Relaxed surfaces of SmPt2Ge (Pnma)

Miller indices refer to the conventional cell with roughly a = 7.5 Å, b = 7.0 Å, c = 5.8 Å. A slab's termination, or an adsorbate's site, needn't be the most stable one. Unless it was free, the lattice is the bulk crystal's, which may come from another functional.

A (101) slab with O added as an adsorbate (8 Ge, 1 O, 16 Pt and 8 Sm atoms), relaxed in RPBE with the first 17 atoms held:
33
Lattice="7.138 0 0 0 9.544 0 0 0 23.5812" pbc="T T F"
Sm 5.354 7.753 6.652
Sm 1.785 3.169 6.918
Ge 1.785 6.287 6.978
Pt 4.005 0.879 7.144
Pt 6.702 0.879 7.144
Pt 3.918 5.138 7.847
Pt 6.79 5.138 7.847
Ge 5.354 3.002 7.903
Ge 1.785 0.378 8.102
Pt 0.37 7.928 8.704
Pt 3.199 7.928 8.704
Pt 0.37 2.571 9.472
Pt 3.199 2.571 9.472
Ge 5.354 6.756 9.452
Sm 5.354 0.341 9.75
Sm 1.785 5.444 10.002
Sm 5.354 4.1 11.08
Sm 1.737 9.215 11.242
Ge 1.766 2.802 11.633
Pt 3.913 6.891 11.551
Pt 6.788 6.892 11.555
Pt 3.956 1.566 12.105
Pt 6.752 1.713 12.373
Ge 1.683 6.598 13.188
Pt 3.236 4.495 13.286
Pt 0.377 4.393 13.49
Pt 3.165 8.644 13.789
Pt 0.398 8.815 13.91
Ge 5.295 0.353 14.004
Ge 5.311 3.312 14.044
Sm 5.429 6.589 14.065
Sm 2.386 1.874 14.549
O 4.716 1.905 15.22

A (101) slab with O added as an adsorbate (8 Ge, 1 O, 16 Pt and 8 Sm atoms), relaxed in RPBE with the first 17 atoms held:
33
Lattice="7.138 0 0 0 9.544 0 0 0 23.5812" pbc="T T F"
Sm 5.354 7.753 6.652
Sm 1.785 3.169 6.918
Ge 1.785 6.287 6.978
Pt 4.005 0.879 7.144
Pt 6.702 0.879 7.144
Pt 3.918 5.138 7.847
Pt 6.79 5.138 7.847
Ge 5.354 3.002 7.903
Ge 1.785 0.378 8.102
Pt 0.37 7.928 8.704
Pt 3.199 7.928 8.704
Pt 0.37 2.571 9.472
Pt 3.199 2.571 9.472
Ge 5.354 6.756 9.452
Sm 5.354 0.341 9.75
Sm 1.785 5.444 10.002
Sm 5.354 4.1 11.08
Sm 1.819 9.18 11.277
Pt 3.934 6.892 11.573
Pt 6.753 7 11.584
Ge 1.915 2.773 11.654
Pt 6.822 1.714 12.206
Pt 4.004 1.646 12.415
Pt 0.477 4.511 13.018
Ge 5.523 9.233 12.966
Ge 1.995 6.499 13.235
Pt 3.349 4.305 13.496
Pt 0.576 8.581 13.901
Pt 3.261 8.692 13.859
Ge 5.583 3.208 14.046
Sm 5.367 6.442 14.133
Sm 1.26 1.942 14.681
O 6.459 2.537 15.507

A (101) slab with O added as an adsorbate (8 Ge, 1 O, 16 Pt and 8 Sm atoms), relaxed in RPBE with the first 17 atoms held:
33
Lattice="7.138 0 0 0 9.544 0 0 0 23.5812" pbc="T T F"
Sm 5.354 7.753 6.652
Sm 1.785 3.169 6.918
Ge 1.785 6.287 6.978
Pt 4.005 0.879 7.144
Pt 6.702 0.879 7.144
Pt 3.918 5.138 7.847
Pt 6.79 5.138 7.847
Ge 5.354 3.002 7.903
Ge 1.785 0.378 8.102
Pt 0.37 7.928 8.704
Pt 3.199 7.928 8.704
Pt 0.37 2.571 9.472
Pt 3.199 2.571 9.472
Ge 5.354 6.756 9.452
Sm 5.354 0.341 9.75
Sm 1.785 5.444 10.002
Sm 5.354 4.1 11.08
Sm 1.785 9.212 11.224
Ge 1.785 2.817 11.595
Pt 3.914 6.879 11.561
Pt 6.793 6.879 11.561
Pt 3.945 1.632 12.244
Pt 6.762 1.632 12.244
Ge 1.785 6.6 13.183
Pt 0.351 4.422 13.379
Pt 3.218 4.422 13.379
Pt 0.393 8.749 13.827
Pt 3.176 8.749 13.827
Ge 5.354 0.392 14.073
Ge 5.354 3.288 14.051
Sm 5.354 6.576 14.061
Sm 1.785 1.833 14.409
O 5.354 1.897 15.292

A (101) slab with CO added as an adsorbate (1 C, 8 Ge, 1 O, 16 Pt and 8 Sm atoms), relaxed in RPBE with the first 17 atoms held:
34
Lattice="7.138 0 0 0 9.544 0 0 0 23.5812" pbc="T T F"
Sm 5.354 7.753 6.652
Sm 1.785 3.169 6.918
Ge 1.785 6.287 6.978
Pt 4.005 0.879 7.144
Pt 6.702 0.879 7.144
Pt 3.918 5.138 7.847
Pt 6.79 5.138 7.847
Ge 5.354 3.002 7.903
Ge 1.785 0.378 8.102
Pt 0.37 7.928 8.704
Pt 3.199 7.928 8.704
Pt 0.37 2.571 9.472
Pt 3.199 2.571 9.472
Ge 5.354 6.756 9.452
Sm 5.354 0.341 9.75
Sm 1.785 5.444 10.002
Sm 5.354 4.1 11.08
Sm 1.806 9.201 11.233
Pt 6.803 6.895 11.55
Ge 1.775 2.786 11.582
Pt 3.98 7.118 11.719
Pt 3.905 1.677 12.42
Pt 6.738 1.667 12.368
Ge 5.28 9.18 12.904
Ge 1.787 6.563 13.13
Pt 0.388 4.395 13.219
Pt 3.248 4.451 13.187
Pt 0.453 8.718 13.753
Ge 5.357 3.279 14.128
Sm 5.475 6.381 14.171
Pt 3.194 8.593 14.275
Sm 1.747 1.86 14.401
C 3.65 8.671 16.087
O 3.865 8.773 17.236

A (101) slab with CO added as an adsorbate (1 C, 8 Ge, 1 O, 16 Pt and 8 Sm atoms), relaxed in RPBE with the first 17 atoms held:
34
Lattice="7.138 0 0 0 9.544 0 0 0 23.5812" pbc="T T F"
Sm 5.354 7.753 6.652
Sm 1.785 3.169 6.918
Ge 1.785 6.287 6.978
Pt 4.005 0.879 7.144
Pt 6.702 0.879 7.144
Pt 3.918 5.138 7.847
Pt 6.79 5.138 7.847
Ge 5.354 3.002 7.903
Ge 1.785 0.378 8.102
Pt 0.37 7.928 8.704
Pt 3.199 7.928 8.704
Pt 0.37 2.571 9.472
Pt 3.199 2.571 9.472
Ge 5.354 6.756 9.452
Sm 5.354 0.341 9.75
Sm 1.785 5.444 10.002
Sm 5.354 4.1 11.08
Sm 1.744 9.196 11.257
Ge 1.811 2.779 11.596
Pt 3.908 6.895 11.552
Pt 6.73 7.066 11.704
Pt 3.971 1.674 12.396
Pt 6.797 1.708 12.401
Ge 5.45 9.193 12.876
Ge 1.809 6.558 13.141
Pt 0.357 4.449 13.195
Pt 3.215 4.414 13.231
Pt 3.174 8.709 13.75
Ge 5.369 3.308 14.112
Pt 0.417 8.604 14.139
Sm 5.263 6.415 14.188
Sm 1.804 1.9 14.469
C 0.396 9.335 15.898
O 0.72 0.776 16.525

A (101) slab with CO added as an adsorbate (1 C, 8 Ge, 1 O, 16 Pt and 8 Sm atoms), relaxed in RPBE with the first 17 atoms held:
34
Lattice="7.138 0 0 0 9.544 0 0 0 23.5812" pbc="T T F"
Sm 5.354 7.753 6.652
Sm 1.785 3.169 6.918
Ge 1.785 6.287 6.978
Pt 4.005 0.879 7.144
Pt 6.702 0.879 7.144
Pt 3.918 5.138 7.847
Pt 6.79 5.138 7.847
Ge 5.354 3.002 7.903
Ge 1.785 0.378 8.102
Pt 0.37 7.928 8.704
Pt 3.199 7.928 8.704
Pt 0.37 2.571 9.472
Pt 3.199 2.571 9.472
Ge 5.354 6.756 9.452
Sm 5.354 0.341 9.75
Sm 1.785 5.444 10.002
Sm 5.354 4.1 11.08
Sm 1.784 9.208 11.231
Ge 1.787 2.773 11.574
Pt 3.942 7.042 11.615
Pt 6.761 7.044 11.616
Pt 3.933 1.705 12.45
Pt 6.777 1.706 12.448
Ge 1.786 6.54 13.01
Ge 5.36 9.205 12.972
Pt 0.348 4.45 13.174
Pt 3.225 4.449 13.179
Pt 0.427 8.65 13.981
Pt 3.153 8.663 13.979
Ge 5.357 3.287 14.182
Sm 5.354 6.397 14.176
Sm 1.785 2.176 14.488
C 1.788 9.239 15.335
O 1.787 0.356 16.377

A (101) slab (8 Ge, 16 Pt and 8 Sm atoms), relaxed in RPBE with the first 17 atoms held:
32
Lattice="7.138 0 0 0 9.544 0 0 0 23.5812" pbc="T T F"
Sm 5.354 7.753 6.652
Sm 1.785 3.169 6.918
Ge 1.785 6.287 6.978
Pt 4.005 0.879 7.144
Pt 6.702 0.879 7.144
Pt 3.918 5.138 7.847
Pt 6.79 5.138 7.847
Ge 5.354 3.002 7.903
Ge 1.785 0.378 8.102
Pt 0.37 7.928 8.704
Pt 3.199 7.928 8.704
Pt 0.37 2.571 9.472
Pt 3.199 2.571 9.472
Ge 5.354 6.756 9.452
Sm 5.354 0.341 9.75
Sm 1.785 5.444 10.002
Sm 5.354 4.1 11.08
Sm 1.785 9.175 11.25
Ge 1.785 2.793 11.589
Pt 3.937 6.931 11.59
Pt 6.767 6.933 11.59
Pt 3.936 1.686 12.397
Pt 6.772 1.687 12.399
Ge 5.356 9.226 12.98
Pt 0.355 4.428 13.234
Pt 3.217 4.428 13.238
Ge 1.786 6.556 13.181
Pt 0.439 8.682 13.882
Pt 3.135 8.683 13.882
Ge 5.356 3.292 14.117
Sm 5.354 6.41 14.15
Sm 1.786 1.81 14.407
